Relaxed structures: I4/mmm SnF4(001) on I-42d CuAlTe2(001)

2 cells of SnF4(001) on 1 of CuAlTe2(001), with [1-10] along [100]; the film is strained by +4.7% and +4.7% in the plane and −0.7% along its normal. The learned potential PET-MAD placed the film on the substrate, for up to three pairs of terminations. DFT then relaxed up to 6 Å on each side of the interface, with the rest of the substrate held and the rest of the film rigid, and the same atoms of each slab alone.

The interface (7 Al, 7 Cu, 40 F, 10 Sn and 14 Te atoms), relaxed in r2SCAN+rVV10:
78
Lattice="6.0173 0 0 0 6.0173 0 0 0 56" pbc="T T F"
Te 4.414 4.869 7.599
Cu 3.63 3.642 9.597
Al 5.474 5.573 9.692
Te 1.518 4.511 10.918
Te 4.419 1.603 10.961
Cu 2.993 6.016 12.417
Al 0.026 3.001 12.465
Te 1.504 1.451 13.947
Te 4.513 4.566 13.947
Cu 0 0 15.442
Al 3.009 3.009 15.442
Te 4.566 1.504 16.937
Te 1.451 4.513 16.937
Al 3.009 0 18.432
Cu 0 3.009 18.432
Te 1.504 1.558 19.927
Te 4.513 4.459 19.927
Al 0 0 21.422
Cu 3.009 3.009 21.422
Te 4.459 1.504 22.917
Te 1.558 4.513 22.917
Al 6.013 2.99 24.407
Cu 2.995 5.992 24.449
Te 1.637 1.664 25.938
Te 4.659 4.627 25.87
Cu 0.935 5.426 26.658
F 4.427 1.352 27.491
Al 4.038 2.937 27.8
Te 1.603 3.646 28.269
F 4.774 3.205 29.329
F 3.404 1.285 30.806
F 0.119 1.264 30.865
Sn 1.756 5.528 30.96
F 0.148 4.006 31.342
F 3.356 3.992 31.32
Sn 4.77 2.594 31.403
F 1.771 5.79 32.853
F 1.751 2.59 33.135
F 4.765 5.561 33.134
F 4.754 2.412 33.282
F 0.249 1.048 35.016
F 3.258 1.048 35.016
Sn 1.754 2.553 35.016
F 0.249 4.057 35.016
F 3.258 4.057 35.016
Sn 4.762 5.561 35.016
F 1.754 2.553 36.903
F 4.762 2.553 36.906
F 1.754 5.561 36.906
F 4.762 5.561 36.903
F 0.249 1.048 38.793
F 3.258 1.048 38.793
Sn 4.762 2.553 38.793
F 0.249 4.057 38.793
F 3.258 4.057 38.793
Sn 1.754 5.561 38.793
F 1.754 2.553 40.683
F 4.762 2.553 40.68
F 1.754 5.561 40.68
F 4.762 5.561 40.683
F 0.249 1.048 42.57
F 3.258 1.048 42.57
Sn 1.754 2.553 42.57
F 0.249 4.057 42.57
F 3.258 4.057 42.57
Sn 4.762 5.561 42.57
F 1.75 2.551 44.45
F 4.759 5.56 44.45
F 4.756 2.552 44.602
F 1.748 5.561 44.602
F 0.25 1.044 46.491
F 3.257 1.04 46.492
Sn 4.763 2.543 46.48
F 0.249 4.049 46.492
F 3.259 4.053 46.491
Sn 1.754 5.552 46.48
F 4.76 2.547 48.348
F 1.752 5.556 48.348

The strained slab of I4/mmm SnF4(001) alone (40 F and 10 Sn atoms), relaxed in r2SCAN+rVV10:
50
Lattice="6.0173 0 0 0 6.0173 0 0 0 33.6" pbc="T T F"
F 4.775 2.534 7.346
F 1.764 5.54 7.345
F 0.258 1.023 9.201
F 3.272 1.025 9.201
Sn 4.775 2.528 9.211
F 0.263 4.034 9.201
F 3.268 4.033 9.199
Sn 1.766 5.536 9.211
F 1.767 2.536 11.144
F 4.772 2.531 11.089
F 1.764 5.54 11.089
F 4.778 5.543 11.144
F 0.263 1.029 13.024
F 3.271 1.029 13.024
Sn 1.767 2.534 13.024
F 0.263 4.038 13.024
F 3.271 4.038 13.024
Sn 4.776 5.542 13.024
F 1.767 2.534 14.91
F 4.776 2.534 14.913
F 1.767 5.542 14.913
F 4.776 5.542 14.91
F 0.263 1.029 16.8
F 3.271 1.029 16.8
Sn 4.776 2.534 16.8
F 0.263 4.038 16.8
F 3.271 4.038 16.8
Sn 1.767 5.542 16.8
F 1.767 2.534 18.69
F 4.776 2.534 18.687
F 1.767 5.542 18.687
F 4.776 5.542 18.69
F 0.263 1.029 20.577
F 3.271 1.029 20.577
Sn 1.767 2.534 20.577
F 0.263 4.038 20.577
F 3.271 4.038 20.577
Sn 4.776 5.542 20.577
F 1.764 2.532 22.457
F 4.772 5.541 22.457
F 4.769 2.534 22.609
F 1.761 5.542 22.609
F 0.264 1.026 24.498
F 3.271 1.021 24.499
Sn 4.776 2.525 24.487
F 0.262 4.03 24.499
F 3.272 4.034 24.498
Sn 1.767 5.533 24.487
F 4.774 2.529 26.355
F 1.765 5.537 26.355
